Relaxed structures: Pnma LaGaO3(001) on Ia-3 Gd2O3(110)

2 cells of LaGaO3(001) on 1 of Gd2O3(110), with [1-10] along [1-1-1]; the film is strained by −2.4% and −2.5% in the plane and +1.9% along its normal. The learned potential PET-MAD placed the film on the substrate, for up to three pairs of terminations. DFT then relaxed up to 6 Å on each side of the interface, with the rest of the substrate held and the rest of the film rigid, and the same atoms of each slab alone.

The strained slab of Pnma LaGaO3(001) alone (28 Ga, 28 La and 84 O atoms), relaxed in r2SCAN+rVV10:
140
Lattice="9.281 0 0 -3.0936 8.7502 0 0 0 32" pbc="T T F"
O 3.873 1.852 6.545
O -0.39 2.637 6.532
O 6.966 6.227 6.546
O 2.704 7.012 6.534
O 0.168 0.038 7.2
O 3.264 4.414 7.2
La 1.735 2.249 7.422
La 4.829 6.623 7.424
La 4.826 0.05 7.589
Ga 8.084 1.289 7.603
Ga 4.67 3.192 7.618
La -1.36 4.425 7.589
Ga 1.897 5.663 7.603
Ga -1.518 7.567 7.619
O 6.378 2.223 7.716
O 0.191 6.599 7.717
O 2.434 0.254 8.696
O 5.529 4.628 8.697
O 1.048 4.228 8.756
O 4.142 8.603 8.759
O -0.529 1.986 9.224
O 2.564 6.36 9.225
O 4.022 2.496 9.262
O -2.167 6.872 9.263
O 4.835 0.059 10.031
O -1.351 4.435 10.032
La 6.38 2.202 10.348
La 0.193 6.578 10.349
La 0.19 0.058 10.409
Ga 3.286 1.132 10.384
Ga 0.18 3.324 10.381
La 3.286 4.432 10.409
Ga 6.38 5.507 10.384
Ga 3.273 7.699 10.381
O 1.736 2.228 10.726
O 4.829 6.602 10.727
O 5.72 4.168 11.634
O -0.468 8.544 11.634
O 6.974 0.215 11.745
O 0.787 4.59 11.744
O -0.802 2.431 11.836
O 2.292 6.807 11.837
O 4.19 1.967 11.947
O -1.997 6.342 11.947
O 0.18 0.028 12.79
O 3.274 4.404 12.79
Ga 7.928 1.143 13.194
La 1.779 2.286 13.198
Ga 4.834 3.331 13.194
La -1.392 4.374 13.189
Ga 1.741 5.518 13.194
La 4.873 6.661 13.198
Ga -1.354 7.706 13.194
La 1.701 8.749 13.189
O 6.396 2.26 13.594
O 0.209 6.635 13.594
O 2.32 0.265 14.524
O -0.3 2.173 14.484
O 5.414 4.64 14.524
O 2.794 6.548 14.484
O 3.868 2.45 14.671
O 1.245 4.361 14.71
O -2.319 6.825 14.671
O 4.339 8.736 14.71
O 4.848 0.071 15.598
O -1.339 4.447 15.598
La 0.23 0.098 15.996
Ga 3.287 1.142 16.003
La 6.342 2.186 16.006
Ga 0.193 3.33 16.003
La 3.324 4.473 15.996
Ga 6.381 5.517 16.003
La 0.154 6.561 16.006
Ga 3.287 7.705 16.003
O 1.728 2.217 16.404
O 4.822 6.592 16.404
O 8.421 2.299 17.291
O 5.797 4.208 17.33
O 2.233 6.674 17.291
O -0.39 8.583 17.33
O 6.874 0.114 17.52
O 4.252 2.021 17.482
O 0.686 4.489 17.52
O -1.935 6.396 17.482
O 0.18 0.028 18.407
O 3.274 4.404 18.407
Ga 7.928 1.143 18.811
La 1.779 2.286 18.815
Ga 4.834 3.331 18.811
La -1.392 4.374 18.806
Ga 1.741 5.518 18.811
La 4.873 6.661 18.815
Ga -1.354 7.706 18.811
La 1.701 8.749 18.806
O 6.396 2.26 19.212
O 0.209 6.635 19.212
O 2.32 0.265 20.141
O -0.3 2.173 20.101
O 5.414 4.64 20.141
O 2.794 6.548 20.101
O 1.241 4.306 20.223
O 4.335 8.681 20.223
O 3.915 2.46 20.337
O -2.272 6.835 20.337
O 4.829 0.054 21.253
O -1.358 4.429 21.253
La 0.194 0.096 21.644
Ga 3.288 1.149 21.622
La 6.368 2.229 21.602
Ga 0.201 3.341 21.61
La 3.288 4.471 21.644
Ga 6.381 5.524 21.622
La 0.181 6.604 21.602
Ga 3.294 7.716 21.61
O 1.751 2.246 21.966
O 4.845 6.621 21.966
O 7.029 0.289 22.814
O 5.655 4.177 22.777
O 0.842 4.664 22.814
O -0.532 8.552 22.777
O -0.697 2.393 23.137
O 2.397 6.768 23.137
O 4.166 2.026 23.31
O -2.021 6.401 23.31
O 0.182 0.062 24.294
O 3.276 4.437 24.294
Ga 7.752 0.959 24.411
La 1.745 2.206 24.4
Ga 5.002 3.451 24.403
Ga 1.565 5.334 24.411
La 4.839 6.581 24.4
Ga -1.186 7.826 24.403
La -1.352 4.365 24.563
La 1.742 8.74 24.563
O 6.452 2.255 24.849
O 0.265 6.63 24.849
O 2.697 0.428 25.474
O 0.751 3.968 25.48
O 5.79 4.803 25.474
O 3.845 8.343 25.48
